Relaxed structures from a DFT study of acetylacetone (enol) adsorbed on Ge(100)-(2×1), with one H on each dimer atom

They can include metastable forms and reference structures, such as a clean host or a free molecule. Learned potentials proposed many of the starting structures, and made any amorphous part.

A slab (C5Ge56H32O2), relaxed in r2SCAN+rVV10 with the first 32 atoms held:
95
Lattice="11.3135 0 0 0 11.3135 0 0 0 32" pbc="T T F"
H 3.677 0.849 5.007
H 9.331 0.846 5
H 4.808 1.98 5.007
H 10.467 1.982 5
H 0.846 3.674 5
H 6.505 3.677 5.007
H 1.982 4.811 5
H 7.637 4.808 5.007
H 3.674 6.503 5
H 9.334 6.505 5.007
H 4.811 7.639 5
H 10.465 7.637 5.007
H 0.849 9.334 5.007
H 6.503 9.331 5
H 1.98 10.465 5.007
H 7.639 10.467 5
Ge 2.828 0 5.937
Ge 8.485 0 5.937
Ge 0 2.828 5.937
Ge 5.657 2.828 5.937
Ge 2.828 5.657 5.937
Ge 8.485 5.657 5.937
Ge 0 8.485 5.937
Ge 5.657 8.485 5.937
Ge 1.414 1.414 7.352
Ge 7.071 1.414 7.352
Ge 4.243 4.243 7.352
Ge 9.899 4.243 7.352
Ge 1.414 7.071 7.352
Ge 7.071 7.071 7.352
Ge 4.243 9.899 7.352
Ge 9.899 9.899 7.352
Ge 11.293 0.024 8.757
Ge 8.509 2.808 8.757
Ge 2.806 2.851 8.76
Ge 0.023 5.634 8.76
Ge 5.632 5.677 8.758
Ge 2.848 8.46 8.757
Ge 8.464 8.506 8.757
Ge 5.678 11.292 8.756
Ge 4.244 1.415 10.084
Ge 7.07 4.242 10.082
Ge 9.901 7.073 10.084
Ge 1.414 9.898 10.082
Ge 7.07 9.898 10.248
Ge 9.913 1.428 10.252
Ge 1.417 4.245 10.261
Ge 4.225 7.053 10.254
Ge 2.826 0.001 11.442
Ge 5.653 2.835 11.447
Ge 8.486 5.655 11.442
Ge 0.007 8.481 11.447
Ge 8.495 0.01 11.687
Ge 0.011 2.839 11.734
Ge 2.818 5.646 11.745
Ge 5.643 8.471 11.688
Ge 1.516 1.334 13.018
Ge 7.007 1.493 12.976
Ge 4.321 4.143 13.032
Ge 9.82 4.344 13.018
Ge 7.133 6.988 12.979
Ge 1.315 7.149 13.032
Ge 9.979 9.835 12.977
Ge 4.16 9.961 12.979
Ge 5.173 0.482 14.224
Ge 7.958 3.356 14.25
Ge 8.967 8.001 14.224
Ge 0.528 10.786 14.25
Ge 3.421 2.234 14.272
Ge 6.195 5.12 14.256
Ge 10.72 6.249 14.271
Ge 2.292 9.022 14.256
H 1.133 3.963 15.279
O 2.232 5.061 15.441
H 5.556 0.099 15.666
H 8.317 2.973 15.699
O 0.462 3.293 15.655
H 5.854 5.496 15.71
H 8.584 8.384 15.666
H 2.669 8.681 15.71
H 0.146 11.145 15.7
H 3.12 2.512 15.753
H 10.997 5.949 15.753
H 3.806 6.62 16.592
C 2.293 5.119 16.692
C 0.579 3.409 16.962
C 3.247 6.072 17.346
H 11.19 1.479 17.463
H 9.958 2.727 17.473
C 1.468 4.295 17.519
C 10.997 2.519 17.739
H 3.939 5.527 17.992
H 2.699 6.775 17.979
H 1.542 4.367 18.595
H 11.134 2.647 18.809

A slab (C5Ge56H32O2), relaxed in r2SCAN+rVV10 with the first 32 atoms held:
95
Lattice="11.3135 0 0 0 11.3135 0 0 0 32" pbc="T T F"
H 3.677 0.849 5.007
H 9.331 0.846 5
H 4.808 1.98 5.007
H 10.467 1.982 5
H 0.846 3.674 5
H 6.505 3.677 5.007
H 1.982 4.811 5
H 7.637 4.808 5.007
H 3.674 6.503 5
H 9.334 6.505 5.007
H 4.811 7.639 5
H 10.465 7.637 5.007
H 0.849 9.334 5.007
H 6.503 9.331 5
H 1.98 10.465 5.007
H 7.639 10.467 5
Ge 2.828 0 5.937
Ge 8.485 0 5.937
Ge 0 2.828 5.937
Ge 5.657 2.828 5.937
Ge 2.828 5.657 5.937
Ge 8.485 5.657 5.937
Ge 0 8.485 5.937
Ge 5.657 8.485 5.937
Ge 1.414 1.414 7.352
Ge 7.071 1.414 7.352
Ge 4.243 4.243 7.352
Ge 9.899 4.243 7.352
Ge 1.414 7.071 7.352
Ge 7.071 7.071 7.352
Ge 4.243 9.899 7.352
Ge 9.899 9.899 7.352
Ge 11.291 0.023 8.76
Ge 2.804 2.848 8.757
Ge 8.508 2.806 8.76
Ge 0.02 5.632 8.758
Ge 5.636 5.678 8.757
Ge 2.85 8.464 8.756
Ge 8.465 8.509 8.757
Ge 5.681 11.293 8.757
Ge 4.241 1.413 10.082
Ge 7.072 4.244 10.084
Ge 9.898 7.069 10.082
Ge 1.416 9.9 10.084
Ge 4.241 7.069 10.247
Ge 9.901 1.416 10.261
Ge 1.396 4.224 10.254
Ge 7.085 9.913 10.252
Ge 2.824 0.006 11.447
Ge 5.657 2.826 11.441
Ge 8.492 5.652 11.448
Ge 11.312 8.485 11.441
Ge 8.496 0.01 11.734
Ge 11.303 2.817 11.745
Ge 2.814 5.642 11.687
Ge 5.667 8.495 11.687
Ge 1.492 1.314 13.032
Ge 6.99 1.515 13.018
Ge 4.304 4.159 12.979
Ge 9.8 4.32 13.032
Ge 7.15 7.006 12.977
Ge 1.331 7.132 12.979
Ge 10 9.818 13.018
Ge 4.178 9.978 12.976
Ge 5.129 0.527 14.25
Ge 6.138 5.172 14.224
Ge 9.012 7.957 14.25
Ge 2.344 8.966 14.224
Ge 3.365 2.292 14.256
Ge 7.89 3.42 14.272
Ge 10.777 6.193 14.256
Ge 0.592 10.718 14.272
H 9.601 1.116 15.275
O 10.701 2.211 15.438
H 5.487 0.145 15.699
O 8.929 0.447 15.651
H 3.025 2.668 15.71
H 5.755 5.555 15.666
H 11.154 5.853 15.71
H 8.631 8.315 15.699
H 2.727 8.583 15.666
H 8.166 3.118 15.753
H 0.29 10.992 15.753
H 0.944 3.788 16.587
C 10.761 2.27 16.689
C 9.045 0.562 16.959
C 0.406 3.22 17.342
C 9.935 1.447 17.516
H 8.339 9.947 17.459
H 7.11 11.197 17.469
C 8.148 10.986 17.735
H 1.118 2.667 17.96
H 11.181 3.903 18.003
H 10.008 1.519 18.592
H 8.286 11.115 18.806

A slab (C5Ge56H32O2), relaxed in r2SCAN+rVV10 with the first 32 atoms held:
95
Lattice="11.3135 0 0 0 11.3135 0 0 0 32" pbc="T T F"
H 3.677 0.849 5.007
H 9.331 0.846 5
H 4.808 1.98 5.007
H 10.467 1.982 5
H 0.846 3.674 5
H 6.505 3.677 5.007
H 1.982 4.811 5
H 7.637 4.808 5.007
H 3.674 6.503 5
H 9.334 6.505 5.007
H 4.811 7.639 5
H 10.465 7.637 5.007
H 0.849 9.334 5.007
H 6.503 9.331 5
H 1.98 10.465 5.007
H 7.639 10.467 5
Ge 2.828 0 5.937
Ge 8.485 0 5.937
Ge 0 2.828 5.937
Ge 5.657 2.828 5.937
Ge 2.828 5.657 5.937
Ge 8.485 5.657 5.937
Ge 0 8.485 5.937
Ge 5.657 8.485 5.937
Ge 1.414 1.414 7.352
Ge 7.071 1.414 7.352
Ge 4.243 4.243 7.352
Ge 9.899 4.243 7.352
Ge 1.414 7.071 7.352
Ge 7.071 7.071 7.352
Ge 4.243 9.899 7.352
Ge 9.899 9.899 7.352
Ge 11.293 0.024 8.758
Ge 8.51 2.808 8.757
Ge 2.805 2.851 8.76
Ge 0.023 5.633 8.76
Ge 5.633 5.677 8.757
Ge 2.848 8.461 8.757
Ge 8.464 8.506 8.757
Ge 5.678 11.292 8.757
Ge 4.241 1.412 10.084
Ge 7.072 4.243 10.082
Ge 9.897 7.069 10.084
Ge 1.415 9.9 10.082
Ge 7.072 9.9 10.248
Ge 9.916 1.431 10.254
Ge 1.412 4.239 10.261
Ge 4.228 7.056 10.252
Ge 2.822 0.003 11.447
Ge 5.656 2.83 11.443
Ge 8.489 5.649 11.447
Ge 0.002 8.483 11.442
Ge 8.499 0.013 11.688
Ge 0.01 2.837 11.745
Ge 2.817 5.645 11.734
Ge 5.646 8.474 11.687
Ge 1.513 1.335 13.032
Ge 7.009 1.496 12.98
Ge 4.322 4.141 13.019
Ge 9.82 4.34 13.031
Ge 7.135 6.991 12.977
Ge 1.313 7.149 13.019
Ge 9.982 9.836 12.979
Ge 4.163 9.963 12.976
Ge 5.175 0.483 14.224
Ge 8.969 8.002 14.224
Ge 2.301 9.011 14.25
Ge 3.422 2.235 14.272
Ge 7.947 3.364 14.257
Ge 6.183 5.129 14.251
Ge 10.72 6.249 14.272
Ge 0.537 10.774 14.256
H 1.68 4.512 15.284
O 0.585 3.408 15.443
H 5.558 0.1 15.666
H 8.288 2.99 15.711
O 2.348 5.182 15.663
H 5.825 5.511 15.7
H 8.586 8.385 15.666
H 2.684 8.651 15.699
H 0.161 11.114 15.71
H 3.143 2.534 15.754
H 11.019 5.968 15.753
H 10.303 1.865 16.593
C 0.528 3.341 16.694
C 2.231 5.062 16.97
C 10.905 2.368 17.345
C 1.347 4.169 17.523
H 4.161 5.753 17.483
H 2.922 6.994 17.479
C 3.121 5.955 17.75
H 0.165 1.626 17.907
H 10.257 2.883 18.058
H 1.275 4.092 18.599
H 2.984 5.821 18.82

A slab (C5Ge56H32O2), relaxed in r2SCAN+rVV10 with the first 32 atoms held:
95
Lattice="11.3135 0 0 0 11.3135 0 0 0 32" pbc="T T F"
H 3.677 0.849 5.007
H 9.331 0.846 5
H 4.808 1.98 5.007
H 10.467 1.982 5
H 0.846 3.674 5
H 6.505 3.677 5.007
H 1.982 4.811 5
H 7.637 4.808 5.007
H 3.674 6.503 5
H 9.334 6.505 5.007
H 4.811 7.639 5
H 10.465 7.637 5.007
H 0.849 9.334 5.007
H 6.503 9.331 5
H 1.98 10.465 5.007
H 7.639 10.467 5
Ge 2.828 0 5.937
Ge 8.485 0 5.937
Ge 0 2.828 5.937
Ge 5.657 2.828 5.937
Ge 2.828 5.657 5.937
Ge 8.485 5.657 5.937
Ge 0 8.485 5.937
Ge 5.657 8.485 5.937
Ge 1.414 1.414 7.352
Ge 7.071 1.414 7.352
Ge 4.243 4.243 7.352
Ge 9.899 4.243 7.352
Ge 1.414 7.071 7.352
Ge 7.071 7.071 7.352
Ge 4.243 9.899 7.352
Ge 9.899 9.899 7.352
Ge 11.292 0.021 8.756
Ge 8.506 2.807 8.756
Ge 2.809 2.853 8.757
Ge 0.024 5.637 8.757
Ge 5.635 5.68 8.761
Ge 2.852 8.463 8.76
Ge 8.46 8.505 8.758
Ge 5.677 11.289 8.758
Ge 4.242 1.414 10.082
Ge 7.073 4.244 10.085
Ge 9.899 7.071 10.082
Ge 1.416 9.901 10.084
Ge 9.898 1.413 10.248
Ge 1.429 4.257 10.252
Ge 4.246 7.074 10.261
Ge 7.054 9.882 10.254
Ge 5.655 2.83 11.443
Ge 8.482 5.664 11.447
Ge 0.002 8.483 11.443
Ge 2.836 11.31 11.447
Ge 0.011 2.839 11.687
Ge 2.84 5.668 11.734
Ge 5.647 8.476 11.745
Ge 8.472 11.3 11.688
Ge 1.494 1.351 12.976
Ge 6.989 1.477 12.98
Ge 4.345 4.164 13.019
Ge 9.836 4.322 12.977
Ge 7.151 6.973 13.031
Ge 1.336 7.173 13.019
Ge 9.962 9.817 12.98
Ge 4.145 9.979 13.031
Ge 8.002 3.311 14.224
Ge 0.483 10.83 14.224
Ge 5.12 0.539 14.256
Ge 3.356 2.302 14.25
Ge 6.251 5.064 14.272
Ge 10.788 6.184 14.25
Ge 9.024 7.948 14.256
Ge 2.236 9.079 14.272
H 3.989 6.817 15.285
O 5.089 7.917 15.445
H 5.495 0.198 15.71
H 2.973 2.661 15.7
H 8.385 2.928 15.666
H 11.147 5.801 15.7
O 3.32 6.147 15.663
H 8.683 8.323 15.71
H 0.1 11.213 15.666
H 5.953 5.346 15.753
H 2.518 8.781 15.753
H 6.659 9.484 16.594
C 5.152 7.977 16.696
C 3.44 6.265 16.971
C 6.106 8.93 17.348
H 2.75 4.333 17.48
H 1.509 5.572 17.482
C 4.329 7.152 17.525
C 2.549 5.372 17.75
H 6.804 8.383 17.987
H 5.561 9.626 17.989
H 4.405 7.226 18.6
H 2.685 5.507 18.82
